Relaxed structures: Bi2Ge2O7

In Bi2Ge2O7 at 12 GPa, every Bi atom was replaced by In or Sb. Each began in the structure of Bi2Ge2O7, and the atoms and the lattice relaxed at 12 GPa within its symmetry.

Bi2Ge2O7 (C2/m), at 12 GPa, relaxed in r2SCAN+SOC (our DFT code):
{"group": "C2/m", "cell": {"a": 7.191, "b": 7.494, "c": 4.991, "beta": 96.51}, "sites": [["Bi", "4g", 0, 0.2564, 0], ["Ge", "4i", 0.2441, 0, 0.477], ["O", "2c", 0, 0, 0.5], ["O", "4i", 0.1252, 0.5, 0.2062], ["O", "8j", 0.2113, 0.3175, 0.7204]]}

Bi2Ge2O7 (C2/m), at 12 GPa, relaxed in HSE06 (our DFT code):
{"group": "C2/m", "cell": {"a": 7.197, "b": 7.586, "c": 4.965, "beta": 96.67}, "sites": [["Bi", "4g", 0, 0.2608, 0], ["Ge", "4i", 0.2432, 0, 0.4729], ["O", "2c", 0, 0, 0.5], ["O", "4i", 0.1232, 0.5, 0.2114], ["O", "8j", 0.2142, 0.3195, 0.724]]}

Bi2Ge2O7 (C2/m), at 12 GPa, relaxed in LDA (CP2K):
{"group": "C2/m", "cell": {"a": 7.141, "b": 7.372, "c": 4.956, "beta": 96.07}, "sites": [["Bi", "4g", 0, 0.2528, 0], ["Ge", "4i", 0.2447, 0, 0.4783], ["O", "2c", 0, 0, 0.5], ["O", "4i", 0.1258, 0.5, 0.2078], ["O", "8j", 0.2135, 0.3158, 0.7195]]}

In2Ge2O7 (C2/m), at 12 GPa, relaxed in r2SCAN (our DFT code):
{"group": "C2/m", "cell": {"a": 6.606, "b": 8.405, "c": 4.841, "beta": 100.65}, "sites": [["Ge", "4i", 0.2415, 0, 0.4186], ["In", "4g", 0, 0.2985, 0], ["O", "2c", 0, 0, 0.5], ["O", "4i", 0.0893, 0.5, 0.2649], ["O", "8j", 0.2474, 0.1732, 0.2258]]}

In2Ge2O7 (C2/m), at 12 GPa, relaxed in PBEsol (our DFT code):
{"group": "C2/m", "cell": {"a": 6.576, "b": 8.387, "c": 4.847, "beta": 100.08}, "sites": [["Ge", "4i", 0.2448, 0, 0.4192], ["In", "4g", 0, 0.2969, 0], ["O", "2c", 0, 0, 0.5], ["O", "4i", 0.0853, 0.5, 0.2641], ["O", "8j", 0.2486, 0.1761, 0.2287]]}

In2Ge2O7 (C2/m), at 12 GPa, relaxed in HSE06 (our DFT code):
{"group": "C2/m", "cell": {"a": 6.572, "b": 8.477, "c": 4.844, "beta": 101.06}, "sites": [["Ge", "4i", 0.2406, 0, 0.415], ["In", "4g", 0, 0.301, 0], ["O", "2c", 0, 0, 0.5], ["O", "4i", 0.0881, 0.5, 0.2674], ["O", "8j", 0.2452, 0.1714, 0.2219]]}

In2Ge2O7 (C2/m), at 12 GPa, relaxed in LDA (CP2K):
{"group": "C2/m", "cell": {"a": 6.581, "b": 8.28, "c": 4.779, "beta": 100.18}, "sites": [["Ge", "4i", 0.2414, 0, 0.4224], ["In", "4g", 0, 0.2956, 0], ["O", "2c", 0, 0, 0.5], ["O", "4i", 0.0898, 0.5, 0.2642], ["O", "8j", 0.2494, 0.1745, 0.2307]]}

Sb2Ge2O7 (C2/m), at 12 GPa, relaxed in r2SCAN (our DFT code):
{"group": "C2/m", "cell": {"a": 7.133, "b": 7.252, "c": 4.904, "beta": 96.12}, "sites": [["Ge", "4i", 0.2429, 0, 0.4771], ["O", "2c", 0, 0, 0.5], ["O", "4i", 0.1181, 0.5, 0.2027], ["O", "8j", 0.2045, 0.3123, 0.7237], ["Sb", "4g", 0, 0.2623, 0]]}

Sb2Ge2O7 (C2/m), at 12 GPa, relaxed in PBEsol (our DFT code):
{"group": "C2/m", "cell": {"a": 7.198, "b": 7.051, "c": 4.908, "beta": 95.35}, "sites": [["Ge", "4i", 0.2443, 0, 0.4838], ["O", "2c", 0, 0, 0.5], ["O", "4i", 0.1082, 0.5, 0.2068], ["O", "8j", 0.21, 0.307, 0.728], ["Sb", "4g", 0, 0.2535, 0]]}

Sb2Ge2O7 (C2/m), at 12 GPa, relaxed in r2SCAN+SOC (our DFT code):
{"group": "C2/m", "cell": {"a": 7.133, "b": 7.251, "c": 4.904, "beta": 96.12}, "sites": [["Ge", "4i", 0.2429, 0, 0.4772], ["O", "2c", 0, 0, 0.5], ["O", "4i", 0.1182, 0.5, 0.2025], ["O", "8j", 0.2044, 0.3122, 0.7235], ["Sb", "4g", 0, 0.2623, 0]]}

Sb2Ge2O7 (C2/m), at 12 GPa, relaxed in HSE06 (our DFT code):
{"group": "C2/m", "cell": {"a": 7.131, "b": 7.267, "c": 4.891, "beta": 96.19}, "sites": [["Ge", "4i", 0.2424, 0, 0.4757], ["O", "2c", 0, 0, 0.5], ["O", "4i", 0.1173, 0.5, 0.2042], ["O", "8j", 0.2052, 0.3129, 0.7247], ["Sb", "4g", 0, 0.264, 0]]}

Sb2Ge2O7 (C2/m), at 12 GPa, relaxed in LDA (CP2K):
{"group": "C2/m", "cell": {"a": 7.097, "b": 7.101, "c": 4.882, "beta": 95.67}, "sites": [["Ge", "4i", 0.2439, 0, 0.4804], ["O", "2c", 0, 0, 0.5], ["O", "4i", 0.1153, 0.5, 0.2065], ["O", "8j", 0.2095, 0.3098, 0.7238], ["Sb", "4g", 0, 0.2547, 0]]}
